Relaxed crystal structures

Mn2FeGa (I-4m2), relaxed in r2SCAN:
{"group": "I-4m2", "cell": {"a": 3.687, "c": 7.576}, "sites": [["Ga", "2a", 0, 0, 0], ["Mn", "2b", 0, 0, 0.5], ["Mn", "2c", 0, 0.5, 0.25], ["Fe", "2d", 0, 0.5, 0.75]]}

FeGaAs2 (I-42d), relaxed in r2SCAN:
{"group": "I-42d", "cell": {"a": 5.658, "c": 11.05}, "sites": [["Fe", "4a", 0, 0, 0], ["Ga", "4b", 0, 0, 0.5], ["As", "8d", 0.2414, 0.25, 0.125]]}

FeGa2 (I-42d), relaxed in r2SCAN:
{"group": "I-42d", "cell": {"a": 5.798, "c": 5.035}, "sites": [["Fe", "4a", 0, 0, 0], ["Ga", "8d", 0.336, 0.25, 0.125]]}

Mn3Fe2Ga (I41md), relaxed in r2SCAN:
{"group": "I4_1md", "cell": {"a": 3.736, "c": 23.069}, "sites": [["Ga", "4a", 0, 0, 0], ["Mn", "4a", 0, 0, 0.4972], ["Fe", "4a", 0, 0, 0.3296], ["Fe", "4a", 0, 0, 0.83], ["Mn", "4a", 0, 0, 0.1614], ["Mn", "4a", 0, 0, 0.6622]]}

Mn6Fe3Ga (I41md), relaxed in r2SCAN:
{"group": "I4_1md", "cell": {"a": 4.321, "c": 28.611}, "sites": [["Ga", "4a", 0, 0, 0], ["Mn", "4a", 0, 0, 0.4968], ["Fe", "4a", 0, 0, 0.2981], ["Fe", "4a", 0, 0, 0.7982], ["Mn", "4a", 0, 0, 0.0915], ["Fe", "4a", 0, 0, 0.5911], ["Mn", "4a", 0, 0, 0.3935], ["Mn", "4a", 0, 0, 0.895], ["Mn", "4a", 0, 0, 0.1947], ["Mn", "4a", 0, 0, 0.6947]]}

Mn6Fe3Ga (I41md), relaxed in r2SCAN:
{"group": "I4_1md", "cell": {"a": 4.098, "c": 32.034}, "sites": [["Ga", "4a", 0, 0, 0], ["Mn", "4a", 0, 0, 0.4983], ["Fe", "4a", 0, 0, 0.2955], ["Fe", "4a", 0, 0, 0.7955], ["Fe", "4a", 0, 0, 0.0872], ["Mn", "4a", 0, 0, 0.5907], ["Mn", "4a", 0, 0, 0.3894], ["Mn", "4a", 0, 0, 0.89], ["Mn", "4a", 0, 0, 0.1962], ["Mn", "4a", 0, 0, 0.6961]]}

NbFeGa (Cmcm), relaxed in r2SCAN:
{"group": "Cmcm", "cell": {"a": 4.886, "b": 8.646, "c": 8.193}, "sites": [["Nb", "8f", 0, 0.3337, 0.0646], ["Fe", "8g", 0.256, 0.0794, 0.25], ["Ga", "4a", 0, 0, 0], ["Ga", "4c", 0, 0.8209, 0.25]]}

Mn6Fe3Ga (I41md), relaxed in r2SCAN:
{"group": "I4_1md", "cell": {"a": 3.857, "c": 36.124}, "sites": [["Ga", "4a", 0, 0, 0], ["Fe", "4a", 0, 0, 0.5015], ["Fe", "4a", 0, 0, 0.2954], ["Fe", "4a", 0, 0, 0.7964], ["Mn", "4a", 0, 0, 0.095], ["Mn", "4a", 0, 0, 0.5935], ["Mn", "4a", 0, 0, 0.3964], ["Mn", "4a", 0, 0, 0.8963], ["Mn", "4a", 0, 0, 0.2018], ["Mn", "4a", 0, 0, 0.6988]]}

Fe3GaAs (P-6m2), relaxed in r2SCAN:
{"group": "P-6m2", "cell": {"a": 3.979, "c": 5.067}, "sites": [["Fe", "2g", 0, 0, 0.2613], ["As", "1c", "1/3", "2/3", 0], ["Fe", "1e", "2/3", "1/3", 0], ["Ga", "1f", "2/3", "1/3", 0.5]]}
